Relaxed surfaces of RbCsNi12In14 (P-3m1)

Miller indices refer to the conventional cell with roughly a = 5.2 Å, c = 47.8 Å. A slab's termination, or an adsorbate's site, needn't be the most stable one. Unless it was free, the lattice is the bulk crystal's, which may come from another functional.

A (0001) slab (2 Cs, 28 In, 24 Ni and 2 Rb atoms), relaxed in r2SCAN+rVV10 with the first 50 atoms held:
56
Lattice="5.2039 0 0 -2.6019 4.5067 0 0 0 61.7823" pbc="T T F"
In 2.602 1.502 12.629
Ni 0 1.504 12.682
Ni -1.3 3.755 12.682
Ni 1.3 3.755 12.682
In 0 0 14.82
In 0 3.004 14.822
Ni 0 1.502 16.981
In 2.602 1.502 16.981
Ni -1.301 3.756 16.981
Ni 1.301 3.756 16.981
In 0 0 19.132
In 0 3.004 19.13
Ni 0 1.503 21.281
In 2.602 1.502 21.281
Ni -1.3 3.755 21.281
Ni 1.3 3.755 21.281
In 0 0 23.44
In 0 3.004 23.442
Ni 0 1.501 25.581
In 2.602 1.502 25.623
Ni -1.302 3.756 25.581
Ni 1.302 3.756 25.581
In 0 0 27.771
In 0 3.004 27.763
Rb 2.602 1.502 29.863
Rb 0 3.004 31.919
In 0 0 34.011
In 2.602 1.502 34.02
Ni 1.3 0.75 36.202
Ni 3.904 0.75 36.202
In 0 3.004 36.16
Ni 2.602 3.006 36.202
In 0 0 38.343
In 2.602 1.502 38.34
Ni 1.302 0.752 40.501
Ni 3.902 0.752 40.501
In 0 3.004 40.501
Ni 2.602 3.004 40.501
In 0 0 42.651
In 2.602 1.502 42.652
Ni 1.3 0.751 44.801
Ni 3.903 0.751 44.801
In 0 3.004 44.802
Ni 2.602 3.005 44.801
In 0 0 46.962
In 2.602 1.502 46.96
Ni 1.302 0.752 49.1
Ni 3.902 0.752 49.1
Ni 2.602 3.003 49.1
In 0 3.004 49.153
Cs 2.602 1.502 8.028
In 0 0 10.494
In 0 3.004 10.491
In 0 0 51.289
In 2.602 1.502 51.292
Cs 0 3.004 53.754

A (01-11) slab (6 Cs, 84 In, 72 Ni and 6 Rb atoms), relaxed in r2SCAN+rVV10 with the first 56 atoms held:
168
Lattice="5.2039 0 0 -2.6019 48.0179 0 0 0 29.4613" pbc="T T F"
Ni 0 14.835 12.677
In 2.602 14.836 12.677
In 0 30.541 12.706
Ni 2.602 30.594 12.699
In 2.602 45.758 12.78
Ni 0 10.555 13.082
In 2.602 10.554 13.081
Cs 0 26.122 13.122
In 2.602 41.445 13.187
In 2.602 6.232 13.488
Ni 0 6.274 13.483
In 0 21.435 13.564
In 2.602 37.156 13.591
Ni -1.302 43.647 13.733
Ni 1.302 43.647 13.733
Rb 2.602 2.01 13.886
In 0 17.126 13.97
In 2.602 32.864 13.996
Ni -1.3 39.367 14.137
Ni 1.3 39.367 14.137
In 0 45.89 14.276
In 0 12.837 14.375
In 2.602 28.563 14.401
Ni 1.3 19.327 14.517
Ni 3.904 19.327 14.517
Ni -1.301 35.086 14.54
Ni 1.301 35.086 14.54
In 0 41.589 14.682
In 0 8.544 14.779
Ni 1.301 15.047 14.921
Ni 3.902 15.047 14.921
Ni -1.3 30.806 14.945
Ni 1.3 30.806 14.945
In 2.602 21.569 15.06
In 0 37.296 15.087
In 0 4.243 15.185
Ni 1.3 10.766 15.324
Ni 3.904 10.766 15.324
In 2.602 17.269 15.466
In 0 33.007 15.491
Rb 0 0.105 15.575
Ni 1.302 6.486 15.729
Ni 3.902 6.486 15.729
In 2.602 12.976 15.87
In 0 28.698 15.897
Ni 0 43.859 15.978
In 2.602 43.901 15.973
In 2.602 8.687 16.275
Cs 0 24.011 16.339
Ni 0 39.578 16.38
In 2.602 39.578 16.38
In 2.602 4.375 16.681
Ni 2.602 19.538 16.762
In 0 19.592 16.756
Ni 0 35.297 16.785
In 2.602 35.297 16.784
Cs 2.602 26.649 7.487
Rb 0 2.481 8.182
In 0 14.44 8.184
In 2.602 30.313 8.219
Ni 2.602 14.5 8.389
Ni 0 30.179 8.423
In 0 45.126 8.405
In 0 10.066 8.591
Ni 2.602 10.1 8.749
In 0 40.977 8.79
In 0 5.967 9.005
In 2.602 20.8 9.143
Ni 2.602 5.761 9.154
In 0 36.709 9.166
In 2.602 16.804 9.402
In 0 32.541 9.377
Ni -1.285 43.155 9.374
Ni 1.285 43.155 9.374
In 2.602 45.447 9.706
In 2.602 12.384 9.75
Ni -1.25 38.911 9.756
Ni 1.25 38.911 9.756
In 0 28.086 9.87
In 2.602 41.087 10.129
In 2.602 8.058 10.179
Ni 1.308 18.869 10.177
Ni 3.896 18.869 10.177
Ni -1.256 34.656 10.165
Ni 1.256 34.656 10.165
Ni 1.318 14.616 10.439
Ni 3.886 14.616 10.439
In 0 21.148 10.469
Ni -1.293 30.398 10.476
Ni 1.293 30.398 10.476
In 2.602 36.842 10.513
In 2.602 3.725 10.619
Ni 1.313 10.33 10.848
Ni 3.89 10.33 10.848
Rb 0 47.879 10.904
In 0 16.796 10.952
In 2.602 32.582 10.971
Ni 1.303 6.036 11.277
Ni 3.901 6.036 11.277
In 2.602 28.27 11.345
In 0 12.546 11.371
Cs 2.602 23.786 11.41
Ni 2.602 43.404 11.466
In 0 43.471 11.551
In 0 8.257 11.789
Ni 2.602 39.13 11.871
In 0 39.125 11.96
In 0 3.908 12.146
Ni 0 19.101 12.262
In 2.602 19.197 12.338
Ni 2.602 34.871 12.278
In 0 34.876 12.361
In 0 15.257 17.101
In 2.602 30.936 17.123
Ni 2.602 15.262 17.183
Ni 0 31.031 17.199
In 0 46.225 17.315
In 0 11.007 17.501
Ni 2.602 11.003 17.591
In 0 41.876 17.673
In 0 6.661 17.911
Ni 2.602 6.728 17.996
In 2.602 21.863 18.116
Cs 2.602 26.347 18.051
In 0 37.586 18.09
Ni -1.303 44.097 18.185
Ni 1.303 44.097 18.185
In 2.602 17.55 18.49
In 0 33.336 18.509
Rb 0 2.254 18.558
Ni -1.313 39.802 18.613
Ni 1.313 39.802 18.613
In 2.602 46.408 18.842
In 2.602 13.29 18.949
Ni 1.293 19.735 18.986
Ni 3.911 19.735 18.986
In 0 28.985 18.993
Ni -1.318 35.516 19.023
Ni 1.318 35.516 19.023
In 2.602 9.046 19.333
Ni 1.256 15.477 19.296
Ni 3.948 15.477 19.296
Ni -1.308 31.263 19.284
Ni 1.308 31.263 19.284
In 2.602 42.075 19.282
In 0 22.047 19.591
Ni 1.25 11.222 19.705
Ni 3.954 11.222 19.705
In 2.602 37.749 19.711
In 2.602 4.686 19.755
Ni 1.285 6.977 20.087
Ni 3.919 6.977 20.087
In 0 17.592 20.085
In 2.602 33.329 20.06
In 0 13.424 20.295
In 2.602 29.333 20.318
Ni 2.602 44.372 20.307
In 0 44.166 20.456
In 0 9.156 20.672
Ni 2.602 40.033 20.713
In 0 40.067 20.87
Ni 0 19.953 21.039
In 0 5.007 21.056
Ni 2.602 35.633 21.073
In 2.602 19.82 21.242
In 0 35.693 21.277
Rb 0 47.652 21.279
Cs 2.602 23.484 21.975

A (10-11) slab (6 Cs, 84 In, 72 Ni and 6 Rb atoms), relaxed in r2SCAN+rVV10 with the first 56 atoms held:
168
Lattice="5.2039 0 0 2.6019 48.0179 0 0 0 29.5322" pbc="T T F"
Ni 2.602 9.004 12.678
In 5.204 9.003 12.677
Ni 2.602 42.026 12.773
In 5.204 42.068 12.776
In 2.602 26.872 12.852
Ni 2.602 13.285 13.08
In 5.204 13.285 13.08
Rb 5.204 46.29 13.174
In 2.602 31.172 13.258
Ni 2.602 17.564 13.485
In 5.204 17.618 13.489
In 2.602 2.41 13.564
In 2.602 35.464 13.662
Ni 3.904 28.973 13.806
Ni 6.504 28.973 13.806
Cs 5.204 22.037 13.905
In 2.602 6.711 13.97
In 2.602 39.753 14.067
Ni 3.902 33.253 14.208
Ni 6.505 33.253 14.208
In 5.204 26.724 14.347
In 2.602 11.004 14.374
Ni 1.3 4.512 14.517
Ni 3.904 4.512 14.517
In 2.602 44.066 14.473
Ni 3.904 37.534 14.612
Ni 6.504 37.534 14.612
In 2.602 15.293 14.779
In 5.204 31.033 14.754
Ni 1.302 8.792 14.92
Ni 3.902 8.792 14.92
Ni 3.902 41.814 15.015
Ni 6.506 41.814 15.015
In 5.204 2.26 15.059
In 2.602 19.602 15.185
In 5.204 35.322 15.158
Ni 1.3 13.073 15.324
Ni 3.903 13.073 15.324
In 5.204 6.573 15.465
Cs 2.602 24.289 15.627
In 5.204 39.615 15.563
Ni 1.302 17.353 15.727
Ni 3.902 17.353 15.727
In 5.204 10.862 15.87
In 2.602 28.708 16.043
Ni 5.204 28.762 16.047
In 5.204 43.916 15.968
In 5.204 15.154 16.274
Rb 2.602 0.036 16.358
In 2.602 33.041 16.452
Ni 5.204 33.041 16.452
In 5.204 19.454 16.68
In 2.602 4.258 16.756
Ni 5.204 4.3 16.759
In 2.602 37.323 16.855
Ni 5.204 37.322 16.855
Rb 2.602 46.169 7.827
Cs 2.602 21.309 8.027
In 2.602 9.388 8.186
In 2.602 42.442 8.302
Ni 5.204 9.326 8.392
In 5.204 27.516 8.474
Ni 5.204 42.476 8.501
In 2.602 13.766 8.59
Ni 5.204 13.732 8.748
In 5.204 31.659 8.859
In 2.602 17.8 9.003
In 5.204 3 9.152
Ni 5.204 18.067 9.161
In 5.204 35.921 9.236
In 5.204 7.019 9.407
Ni 3.921 29.481 9.449
Ni 6.487 29.481 9.449
In 5.204 40.102 9.448
In 5.204 11.448 9.748
In 2.602 27.19 9.783
Ni 3.953 33.721 9.827
Ni 6.455 33.721 9.827
In 5.204 44.559 9.944
Ni 1.295 4.948 10.17
Ni 3.909 4.948 10.17
In 5.204 15.769 10.189
In 2.602 31.545 10.201
Ni 3.951 37.976 10.234
Ni 6.457 37.976 10.234
Ni 1.284 9.214 10.44
Ni 3.92 9.214 10.44
In 2.602 2.67 10.464
Ni 3.911 42.227 10.55
Ni 6.496 42.227 10.55
In 5.204 20.12 10.626
In 2.602 35.789 10.583
Ni 1.29 13.502 10.848
Ni 3.914 13.502 10.848
In 2.602 7.03 10.949
Cs 5.204 24.484 10.867
In 2.602 40.044 11.038
Ni 1.297 17.804 11.275
Ni 3.907 17.804 11.275
In 2.602 11.287 11.37
In 2.602 44.349 11.43
Ni 2.602 29.224 11.536
Rb 5.204 0.31 11.58
In 5.204 29.14 11.622
In 2.602 15.581 11.79
Ni 2.602 33.496 11.943
In 5.204 33.5 12.031
In 2.602 19.923 12.142
Ni 2.602 4.733 12.261
In 5.204 4.658 12.336
Ni 2.602 37.753 12.349
In 5.204 37.748 12.432
In 2.602 8.578 17.1
Ni 5.204 8.573 17.183
In 2.602 41.668 17.196
Ni 5.204 41.593 17.271
In 5.204 26.403 17.391
In 2.602 12.826 17.501
Ni 5.204 12.83 17.589
In 5.204 30.745 17.743
In 2.602 17.186 17.91
Ni 5.204 17.102 17.997
Rb 2.602 46.016 17.953
In 5.204 1.977 18.102
In 5.204 35.039 18.162
Ni 3.899 28.522 18.257
Ni 6.509 28.522 18.257
In 5.204 6.282 18.494
In 5.204 39.296 18.583
Cs 2.602 21.842 18.665
Ni 3.892 32.824 18.684
Ni 6.516 32.824 18.684
In 5.204 10.537 18.949
In 2.602 26.206 18.906
Ni 1.309 4.099 18.982
Ni 3.895 4.099 18.982
Ni 3.886 37.112 19.092
Ni 6.522 37.112 19.092
In 5.204 43.656 19.068
Ni 1.349 8.35 19.298
Ni 3.855 8.35 19.298
In 5.204 14.781 19.331
In 2.602 30.557 19.343
Ni 3.897 41.378 19.362
Ni 6.511 41.378 19.362
In 2.602 1.767 19.588
Ni 1.351 12.605 19.705
Ni 3.853 12.605 19.705
In 5.204 19.136 19.749
In 2.602 34.878 19.784
In 2.602 6.224 20.085
Ni 1.319 16.845 20.084
Ni 3.885 16.845 20.084
In 2.602 39.307 20.125
In 2.602 10.405 20.296
Ni 2.602 28.259 20.371
In 2.602 43.326 20.38
In 5.204 28.526 20.529
In 2.602 14.667 20.674
Ni 2.602 32.594 20.784
In 5.204 32.56 20.942
Ni 2.602 3.85 21.031
In 2.602 18.81 21.058
Ni 2.602 37 21.14
In 5.204 3.884 21.231
In 5.204 36.938 21.347
Cs 5.204 25.017 21.505
Rb 5.204 0.157 21.706

A (10-10) slab (6 Cs, 84 In, 72 Ni and 6 Rb atoms), relaxed in r2SCAN+rVV10 with the first 66 atoms held:
168
Lattice="5.2039 0 0 0 47.806 0 0 0 29.9001" pbc="T T F"
In 0 3.12 12.697
In 0 7.451 12.697
In 0 11.759 12.697
In 0 16.071 12.697
In 0 20.39 12.697
In 0 27.416 12.697
In 0 31.735 12.697
In 0 36.047 12.697
In 0 40.355 12.697
In 0 44.686 12.697
Ni 1.302 29.597 13.449
Ni 3.902 29.597 13.449
Ni 1.3 33.896 13.448
Ni 3.903 33.896 13.448
Ni 1.302 38.196 13.448
Ni 3.902 38.196 13.448
Ni 1.3 42.495 13.447
Ni 3.904 42.495 13.447
Rb 2.602 1.028 14.199
Ni 0 5.311 14.197
In 2.602 5.268 14.199
Ni 0 9.61 14.2
In 2.602 9.61 14.199
Ni 0 13.91 14.198
In 2.602 13.91 14.199
Ni 0 18.209 14.2
In 2.602 18.262 14.199
Cs 2.602 22.701 14.199
In 2.602 27.409 14.199
In 2.602 31.737 14.199
In 2.602 36.045 14.199
In 2.602 40.357 14.199
In 2.602 44.678 14.199
In 0 3.128 15.701
In 0 7.449 15.701
In 0 11.761 15.701
In 0 16.069 15.701
In 0 20.397 15.701
Cs 0 25.105 15.701
In 0 29.544 15.701
Ni 2.602 29.597 15.7
In 0 33.896 15.701
Ni 2.602 33.896 15.702
In 0 38.196 15.701
Ni 2.602 38.196 15.7
In 0 42.538 15.701
Ni 2.602 42.495 15.703
Rb 0 46.778 15.701
Ni 1.302 5.311 16.453
Ni 3.902 5.311 16.453
Ni 1.3 9.61 16.452
Ni 3.904 9.61 16.452
Ni 1.301 13.91 16.453
Ni 3.902 13.91 16.453
Ni 1.3 18.209 16.452
Ni 3.904 18.209 16.452
In 2.602 3.12 17.203
In 2.602 7.451 17.203
In 2.602 11.759 17.203
In 2.602 16.071 17.203
In 2.602 20.39 17.203
In 2.602 27.416 17.203
In 2.602 31.735 17.203
In 2.602 36.047 17.203
In 2.602 40.355 17.203
In 2.602 44.686 17.203
In 2.602 36.051 8.221
In 2.602 27.627 8.289
In 2.602 31.786 8.272
In 2.602 40.319 8.275
In 2.602 44.481 8.29
Cs 0 21.435 8.448
Rb 0 2.023 8.594
Ni 1.35 33.927 9.043
Ni 3.854 33.927 9.043
Ni 1.351 38.175 9.044
Ni 3.853 38.175 9.044
Ni 1.315 29.678 9.064
Ni 3.889 29.678 9.064
Ni 1.313 42.43 9.062
Ni 3.89 42.43 9.062
In 0 27.429 9.613
In 0 31.801 9.618
In 0 36.05 9.6
In 0 40.302 9.618
In 0 44.68 9.607
In 0 5.418 9.711
In 0 9.576 9.687
In 0 13.939 9.686
In 0 18.03 9.715
Ni 2.602 5.204 9.844
Ni 2.602 9.587 9.848
Ni 2.602 13.931 9.846
Ni 2.602 18.305 9.851
Cs 2.602 24.85 10.956
Rb 2.602 46.979 11.041
In 2.602 3.056 11.141
In 2.602 7.409 11.058
In 2.602 11.76 11.073
In 2.602 16.101 11.071
In 2.602 20.471 11.147
Ni 0 29.627 11.169
Ni 0 33.912 11.171
Ni 0 38.185 11.17
Ni 0 42.473 11.171
In 2.602 29.548 11.259
In 2.602 33.923 11.256
In 2.602 38.173 11.257
In 2.602 42.536 11.257
Ni 1.303 5.299 11.976
Ni 3.9 5.299 11.976
Ni 1.314 9.602 11.957
Ni 3.89 9.602 11.957
Ni 1.312 13.915 11.958
Ni 3.892 13.915 11.958
Ni 1.306 18.225 11.974
Ni 3.898 18.225 11.974
Ni 1.296 29.581 17.926
Ni 3.907 29.581 17.926
Ni 1.29 33.891 17.942
Ni 3.914 33.891 17.942
Ni 1.288 38.204 17.943
Ni 3.916 38.204 17.943
Ni 1.299 42.507 17.924
Ni 3.905 42.507 17.924
In 0 5.27 18.643
In 0 9.633 18.643
In 0 13.883 18.644
In 0 18.258 18.641
Ni 2.602 5.333 18.729
Ni 2.602 9.621 18.73
Ni 2.602 13.894 18.729
Ni 2.602 18.179 18.731
In 0 27.335 18.753
In 0 31.705 18.829
In 0 36.046 18.827
In 0 40.397 18.842
In 0 44.75 18.759
Rb 0 0.827 18.859
Cs 0 22.956 18.944
Ni 0 29.501 20.049
Ni 0 33.875 20.054
Ni 0 38.219 20.052
Ni 0 42.602 20.056
In 2.602 29.776 20.185
In 2.602 33.867 20.215
In 2.602 38.23 20.213
In 2.602 42.388 20.19
In 2.602 3.126 20.293
In 2.602 7.504 20.282
In 2.602 11.756 20.3
In 2.602 16.005 20.282
In 2.602 20.377 20.287
Ni 1.288 5.376 20.838
Ni 3.915 5.376 20.838
Ni 1.287 18.128 20.836
Ni 3.917 18.128 20.836
Ni 1.251 9.631 20.856
Ni 3.953 9.631 20.856
Ni 1.252 13.879 20.857
Ni 3.952 13.879 20.857
Rb 2.602 45.783 21.306
Cs 2.602 26.37 21.452
In 0 3.325 21.611
In 0 7.487 21.625
In 0 16.02 21.628
In 0 20.179 21.611
In 0 11.755 21.679

A (01-12) slab (6 Cs, 84 In, 72 Ni and 6 Rb atoms), relaxed in r2SCAN+rVV10 with the first 78 atoms held:
168
Lattice="5.2039 0 0 0 48.6482 0 0 0 31.3192" pbc="T T F"
In 0 22.27 12.619
In 0 38.204 12.672
In 2.602 29.446 12.794
In 0 4.736 12.867
In 2.602 44.863 12.945
Ni 0 44.821 12.954
Ni 0 11.392 13.142
In 2.602 11.392 13.141
Ni 1.3 31.729 13.129
Ni 3.904 31.729 13.129
In 0 18.017 13.421
In 0 33.971 13.47
Ni 0 40.596 13.749
In 2.602 40.596 13.75
Ni 1.3 20.259 13.761
Ni 3.904 20.259 13.761
In 2.602 7.126 13.945
Ni 0 7.167 13.936
In 0 47.252 14.023
In 2.602 22.542 14.096
In 0 13.784 14.219
In 0 29.718 14.272
Ni 0 36.371 14.547
In 2.602 36.37 14.546
Ni 1.301 16.035 14.559
Ni 3.902 16.035 14.559
Rb 2.602 2.958 14.731
In 0 42.996 14.826
In 2.602 18.298 14.896
In 0 9.546 15.018
Cs 0 25.091 15.144
Ni 1.3 45.239 15.167
Ni 3.904 45.239 15.167
Ni 0 32.146 15.341
Ni 1.3 11.81 15.355
Ni 3.904 11.81 15.355
In 2.602 32.094 15.353
In 2.602 47.522 15.501
In 0 38.762 15.624
In 2.602 14.061 15.695
In 0 5.301 15.818
In 0 20.729 15.967
Ni 2.602 20.677 15.978
Ni 1.302 41.014 15.964
Ni 3.902 41.014 15.964
Ni 1.302 7.585 16.153
Ni 3.902 7.585 16.153
Cs 2.602 27.732 16.175
In 2.602 43.277 16.302
In 0 34.526 16.423
In 2.602 9.827 16.493
Rb 0 1.217 16.588
In 0 16.453 16.773
Ni 2.602 16.452 16.772
Ni 1.3 36.788 16.76
Ni 3.903 36.788 16.76
In 2.602 23.105 17.047
In 2.602 39.039 17.101
In 0 30.281 17.223
In 2.602 5.571 17.296
In 0 45.698 17.374
Ni 2.602 45.656 17.383
In 0 12.227 17.57
Ni 2.602 12.227 17.57
Ni 1.302 32.564 17.558
Ni 3.902 32.564 17.558
In 2.602 18.852 17.849
In 2.602 34.806 17.899
Ni 1.302 21.094 18.19
Ni 3.902 21.094 18.19
In 0 41.431 18.178
Ni 2.602 41.431 18.177
In 0 7.961 18.374
Ni 2.602 8.002 18.365
In 0 23.377 18.525
In 2.602 48.087 18.452
In 2.602 14.619 18.647
In 2.602 30.553 18.7
In 2.602 21.293 8.39
In 0 43.956 8.547
Rb 0 6.589 8.742
In 0 10.565 8.711
Ni 2.602 43.995 8.764
Ni 2.602 10.573 8.941
In 2.602 17.172 9.09
Ni 1.313 19.386 9.47
Ni 3.891 19.386 9.47
In 2.602 13.032 9.63
In 0 21.705 9.614
In 2.602 46.394 9.698
In 0 35.55 10.118
Ni 1.35 15.195 10.241
Ni 3.854 15.195 10.241
Cs 0 28.212 10.264
Ni 2.602 35.64 10.301
In 2.602 42.007 10.341
In 0 17.395 10.406
In 2.602 8.649 10.589
Cs 2.602 24.449 10.697
Ni 1.299 44.353 10.764
Ni 3.905 44.353 10.764
Ni 1.318 11.002 10.927
Ni 3.886 11.002 10.927
In 0 31.679 10.854
Ni 2.602 31.297 11.052
In 2.602 38.027 11.076
In 0 46.686 11.052
In 0 13.213 11.224
In 2.602 4.661 11.467
Ni 0 19.81 11.536
In 2.602 19.894 11.606
Ni 1.322 40.184 11.624
Ni 3.882 40.184 11.624
Rb 2.602 0.8 11.663
Ni 1.282 6.808 11.801
Ni 3.922 6.808 11.801
In 2.602 33.673 11.868
In 0 42.409 11.858
In 0 9.035 12.031
Ni 0 15.605 12.326
Ni 1.313 35.973 12.341
Ni 3.89 35.973 12.341
In 2.602 15.6 12.414
In 0 37.223 18.905
Ni 1.288 16.85 18.979
Ni 3.915 16.85 18.979
Ni 2.602 37.218 18.993
In 2.602 43.788 19.289
In 2.602 10.414 19.461
In 0 19.15 19.452
Ni 1.32 46.015 19.518
Ni 3.884 46.015 19.518
Rb 0 3.375 19.656
Ni 1.28 12.64 19.695
Ni 3.924 12.64 19.695
In 0 32.929 19.713
Ni 2.602 33.013 19.783
In 0 48.162 19.852
In 2.602 39.61 20.095
In 0 14.796 20.243
In 2.602 6.137 20.268
Ni 0 21.527 20.267
Ni 1.284 41.821 20.393
Ni 3.919 41.821 20.393
In 2.602 21.144 20.466
Ni 1.303 8.47 20.555
Ni 3.901 8.47 20.555
Cs 0 28.374 20.623
In 0 44.174 20.73
In 2.602 35.428 20.913
In 0 10.816 20.978
Ni 0 17.183 21.018
Cs 2.602 24.612 21.055
Ni 1.252 37.628 21.078
Ni 3.952 37.628 21.078
In 2.602 17.273 21.201
In 0 6.43 21.621
In 2.602 31.118 21.705
In 0 39.792 21.69
Ni 1.289 33.437 21.849
Ni 3.914 33.437 21.849
In 0 35.652 22.229
Ni 0 42.25 22.379
Ni 0 8.828 22.555
In 2.602 42.259 22.608
Rb 2.602 46.234 22.577
In 2.602 8.867 22.772
In 0 31.53 22.929

A (10-12) slab (6 Cs, 84 In, 72 Ni and 6 Rb atoms), relaxed in r2SCAN+rVV10 with the first 90 atoms held:
168
Lattice="5.2039 0 0 0 48.6482 0 0 0 32.01" pbc="T T F"
In 0 39.656 12.41
Cs 0 24.113 12.537
In 0 8.33 12.619
Ni 2.602 8.33 12.62
Ni 1.302 37.395 12.749
Ni 3.902 37.395 12.749
In 2.602 1.683 12.894
In 2.602 19.202 13.14
In 2.602 35.143 13.088
In 0 43.912 13.213
In 0 12.556 13.415
Ni 2.602 12.556 13.415
In 0 28.475 13.359
Ni 2.602 28.528 13.368
Ni 1.3 41.621 13.544
Ni 3.904 41.621 13.544
In 2.602 5.928 13.694
In 2.602 39.38 13.887
Ni 1.3 3.688 14.037
Ni 3.904 3.688 14.037
In 0 16.833 14.222
Ni 2.602 16.78 14.213
In 0 32.752 14.166
Ni 2.602 32.752 14.166
In 0 1.396 14.369
In 2.602 26.106 14.441
In 2.602 10.166 14.493
In 2.602 43.626 14.687
Ni 1.302 7.913 14.833
Ni 3.902 7.913 14.833
Cs 0 21.195 15.044
In 0 36.978 14.963
Ni 2.602 36.978 14.962
In 0 5.652 15.171
In 2.602 30.351 15.242
In 2.602 14.399 15.292
Rb 2.602 47.71 15.457
Ni 1.3 12.138 15.63
Ni 3.903 12.138 15.63
Ni 1.3 28.111 15.584
Ni 3.904 28.111 15.584
In 0 41.244 15.767
Ni 2.602 41.203 15.761
In 0 25.821 15.917
In 0 9.886 15.969
In 2.602 34.587 16.041
In 2.602 18.652 16.093
In 2.602 3.229 16.243
Ni 0 3.271 16.249
Ni 1.302 16.363 16.425
Ni 3.902 16.363 16.425
Ni 1.301 32.335 16.38
Ni 3.902 32.335 16.38
Rb 0 45.412 16.553
In 0 30.074 16.718
In 0 14.123 16.768
In 2.602 38.821 16.839
Ni 0 7.495 17.048
In 2.602 7.495 17.047
Cs 2.602 23.279 16.966
Ni 1.3 36.56 17.177
Ni 3.904 36.56 17.177
In 0 0.848 17.323
In 0 34.308 17.516
In 0 18.367 17.569
In 2.602 43.077 17.641
Ni 0 11.721 17.844
In 2.602 11.721 17.844
In 2.602 27.64 17.788
Ni 0 27.693 17.797
Ni 1.302 40.786 17.973
Ni 3.902 40.786 17.973
In 0 5.093 18.123
In 0 38.545 18.315
Ni 1.302 2.853 18.466
Ni 3.902 2.853 18.466
Ni 0 15.945 18.642
Ni 0 31.917 18.595
In 2.602 31.917 18.594
In 2.602 15.998 18.65
In 2.602 0.561 18.797
In 0 9.331 18.922
In 0 25.271 18.87
In 0 42.791 19.116
Ni 1.3 7.078 19.261
Ni 3.904 7.078 19.261
Ni 0 36.143 19.39
In 2.602 36.143 19.391
Cs 2.602 20.36 19.473
In 2.602 4.817 19.6
In 2.602 9.177 8.206
Ni 0 9.132 8.437
In 0 2.626 8.706
In 0 6.679 9.174
Cs 2.602 21.184 9.329
Ni 1.305 4.542 9.752
Ni 3.899 4.542 9.752
In 2.602 17.476 9.783
In 2.602 33.603 9.755
In 2.602 2.203 9.893
In 0 11.16 9.984
Ni 0 17.594 9.993
Ni 0 33.554 9.974
In 0 27.115 10.14
Ni 1.277 8.771 10.413
Ni 3.926 8.771 10.413
In 2.602 6.548 10.713
In 0 15.156 10.738
In 0 31.116 10.71
Rb 2.602 45.002 10.772
Rb 0 48.34 11.095
Ni 1.282 12.972 11.285
Ni 3.922 12.972 11.285
Ni 1.314 28.985 11.264
Ni 3.89 28.985 11.264
In 2.602 41.671 11.286
In 2.602 26.671 11.375
In 2.602 10.734 11.501
In 0 35.577 11.509
Ni 0 42.022 11.494
In 0 19.554 11.621
Ni 2.602 4.129 11.815
In 0 4.062 11.883
Ni 1.292 17.194 12.02
Ni 3.912 17.194 12.02
Ni 1.278 33.194 11.959
Ni 3.926 33.194 11.959
In 2.602 14.966 12.311
In 2.602 30.968 12.266
In 0 13.505 19.744
In 0 29.507 19.699
Ni 1.31 27.279 19.99
Ni 3.894 27.279 19.99
Ni 1.324 11.279 20.051
Ni 3.88 11.279 20.051
In 2.602 40.411 20.127
Ni 0 40.345 20.195
In 2.602 24.919 20.389
Ni 2.602 2.452 20.516
In 2.602 8.896 20.501
In 0 33.739 20.509
In 0 17.802 20.635
In 0 2.802 20.724
Ni 1.288 15.488 20.746
Ni 3.916 15.488 20.746
Ni 1.32 31.501 20.725
Ni 3.884 31.501 20.725
Rb 2.602 44.781 20.915
Rb 0 48.119 21.238
In 2.602 13.357 21.3
In 2.602 29.317 21.272
In 0 37.925 21.297
Ni 1.324 35.702 21.597
Ni 3.879 35.702 21.597
In 2.602 17.359 21.87
Ni 2.602 10.919 22.036
Ni 2.602 26.88 22.017
In 2.602 33.314 22.026
In 0 42.27 22.117
In 0 26.997 22.227
In 0 10.87 22.255
Ni 1.297 39.931 22.258
Ni 3.907 39.931 22.258
Cs 0 23.289 22.681
In 2.602 37.794 22.836
In 2.602 41.848 23.304
Ni 2.602 35.341 23.573
In 0 35.296 23.804
